Relaxed structures from a DFT study of the gas-phase abstraction Cu(dmap)2 + H → Cu(CH3N(CH2)CH2CH(CH3)O)(dmap) + H2; dmap: 1-dimethylamino-2-propoxide

They can include metastable forms and fragments. Learned potentials proposed many of the starting structures.

A free molecule (10 C, 1 Cu, 23 H, 2 N and 2 O atoms, singlet), relaxed in ωB97X-D3(BJ):
38
pbc="F F F"
Cu -0.32 -0.299 0.063
C -0.831 -1.675 -1.276
H -0.617 -2.574 -0.689
H -1.894 -1.428 -1.379
N -0.107 -1.53 -2.428
C 1.279 -1.964 -2.382
H 1.899 -1.286 -1.766
H 1.334 -2.971 -1.945
H 1.692 -1.993 -3.401
C -0.379 -0.334 -3.196
H -1.472 -0.24 -3.307
H 0.065 -0.439 -4.199
C 0.159 0.939 -2.497
H 1.272 0.893 -2.548
C -0.294 2.166 -3.29
H 0.109 3.08 -2.828
H 0.05 2.123 -4.337
H -1.393 2.235 -3.278
O -0.27 1.042 -1.189
C -0.115 -2.227 3.628
H -0.193 -1.874 4.67
H -0.764 -3.107 3.508
H 0.924 -2.541 3.436
C -0.525 -1.145 2.632
H -1.572 -0.85 2.872
O -0.438 -1.639 1.325
C 0.364 0.096 2.778
H 1.413 -0.228 2.69
H 0.238 0.591 3.762
N 0.097 1.03 1.673
C 1.222 1.917 1.387
H 1.423 2.608 2.229
H 2.124 1.317 1.2
H 0.995 2.492 0.479
C -1.13 1.806 1.869
H -1.339 2.374 0.951
H -1.035 2.506 2.722
H -1.975 1.131 2.063

The reactants' complex (10 C, 1 Cu, 25 H, 2 N and 2 O atoms, singlet), relaxed in ωB97X-D3(BJ):
40
pbc="F F F"
Cu 0.346 -0.952 -0.282
C -0.773 -0.081 -4.048
H -0.276 0.492 -4.848
H -1.67 0.467 -3.721
H -1.096 -1.049 -4.46
C 0.159 -0.314 -2.863
H 1.054 -0.858 -3.238
O -0.511 -1.064 -1.885
C 0.621 1.01 -2.246
H -0.274 1.603 -2.002
H 1.26 1.603 -2.928
N 1.321 0.726 -0.979
C 2.693 0.241 -1.191
H 3.106 -0.072 -0.222
H 2.687 -0.626 -1.865
H 3.329 1.031 -1.631
C 1.341 1.868 -0.065
H 0.318 2.234 0.088
H 1.749 1.536 0.899
H 1.958 2.693 -0.468
C 1.187 -0.835 3.699
H 1.624 0.177 3.672
H 2.012 -1.561 3.752
H 0.575 -0.93 4.611
C 0.356 -1.082 2.442
H -0.066 -2.107 2.511
O 1.192 -0.969 1.322
C -0.809 -0.08 2.367
H -0.379 0.934 2.423
H -1.486 -0.204 3.239
N -1.532 -0.187 1.102
C -2.409 -1.352 1.049
H -3.266 -1.254 1.748
H -2.788 -1.473 0.024
H -1.852 -2.262 1.31
C -2.279 1.011 0.76
H -3.135 1.189 1.446
H -1.625 1.894 0.803
H -2.669 0.916 -0.266
H 0.004 -2.314 -0.06
